Relaxed surfaces of SiO2 (Cmc21)

Miller indices refer to the conventional cell with roughly a = 7.4 Å, b = 15.8 Å, c = 5.0 Å. A slab's termination, or an adsorbate's site, needn't be the most stable one. Unless it was free, the lattice is the bulk crystal's, which may come from another functional.

A (010) slab (24 O and 12 Si atoms), relaxed in r2SCAN+rVV10:
36
Lattice="4.9527 0 0 0 7.5055 0 0 0 28.3615" pbc="T T F"
O 2.914 0 6.636
Si 1.684 0 7.511
O 0.973 1.292 8.153
O 0.973 6.214 8.153
O 0.979 3.753 9.051
Si 1.25 2.221 9.442
Si 1.25 5.285 9.442
O 2.781 2.003 9.907
O 2.781 5.502 9.907
O 0.308 1.776 10.678
O 0.308 5.729 10.678
Si 3.729 1.548 11.133
Si 3.729 5.957 11.133
O 3.479 0 11.496
O 3.406 2.428 12.439
O 3.406 5.078 12.439
Si 3.723 3.753 13.301
O 0.323 3.753 13.74
O 2.799 3.753 14.621
Si 1.247 3.753 15.06
O 0.93 2.428 15.922
O 0.93 5.078 15.922
O 1.002 0 16.866
Si 1.253 1.548 17.229
Si 1.253 5.957 17.229
O 2.784 1.776 17.683
O 2.784 5.729 17.683
O 0.305 2.003 18.455
O 0.305 5.502 18.455
Si 3.726 2.221 18.919
Si 3.726 5.285 18.919
O 3.455 3.753 19.31
O 3.45 1.292 20.209
O 3.45 6.214 20.209
Si 4.16 0 20.85
O 0.438 0 21.726

A (131) slab (48 O and 24 Si atoms), relaxed in r2SCAN+rVV10 with the first 33 atoms held:
72
Lattice="8.9923 0 0 -0.4045 9.9299 0 0 0 28.1559" pbc="T T F"
Si 6.984 8.282 11.516
O 7.167 9.888 11.51
O 0.151 2.075 11.61
O 8.391 7.557 11.796
O 1.515 6.101 12.182
Si 2.443 4.804 12.413
Si 2.488 9.594 12.565
O 2.355 1.167 12.745
O 5.921 7.907 12.671
Si 0.57 7.22 12.844
Si 1.079 2.136 12.926
O 1.59 3.648 13.144
O 1.425 8.549 13.185
O 3.719 5.193 13.318
O 3.895 9.48 13.333
Si 5.066 8.532 13.893
O 0.226 1.677 14.215
O -0.057 6.665 14.225
Si 4.257 5.7 14.745
O 4.439 7.307 14.739
O 6.011 9.424 14.838
O 5.664 4.976 15.025
O 7.78 3.52 15.411
Si 8.708 2.223 15.641
Si -0.239 7.012 15.793
O 3.193 5.325 15.9
O 8.215 8.516 15.974
Si 6.834 4.638 16.073
Si 6.939 9.485 16.154
O 7.854 1.066 16.373
O 7.689 5.968 16.414
O 0.991 2.612 16.546
O 1.168 6.898 16.562
O 0.54 0.991 6.929
Si 1.155 0.538 8.229
O 2.693 0.151 8.47
O 4.691 5.718 8.873
O 4.121 8.328 9.115
Si 5.722 2.267 9.542
O 0.398 0.376 9.636
Si 3.363 9.661 9.605
Si 4.997 7.119 9.727
O 4.778 0.99 9.836
O 7.264 1.941 9.802
O 6.455 7.756 10.053
O 5.332 3.619 10.335
Si 4.337 4.911 10.3
Si 8.339 1.083 10.654
O 2.947 4.337 10.91
O 2.644 9.296 10.983
O 4.572 6.326 11.113
Si 2.297 5.874 17.135
O 6.032 9.123 17.447
O 6.233 4.138 17.453
O 4.77 1.16 17.601
O 1.711 4.646 17.985
Si 1.25 3.06 18.079
O 3.31 6.802 18.055
Si 5.682 0.208 18.706
O 2.347 2.037 18.658
Si 3.951 1.93 18.823
O -0.114 2.929 18.883
Si 4.627 7.152 18.859
O 4.291 3.533 19.004
Si 5.715 4.259 18.971
O 7.063 0.992 19.176
O 5.499 5.896 19.254
O 4.852 8.573 19.429
O 4.613 0.952 19.916
Si 7.753 2.285 19.895
O 6.717 3.578 19.997
O 8.374 1.886 21.3
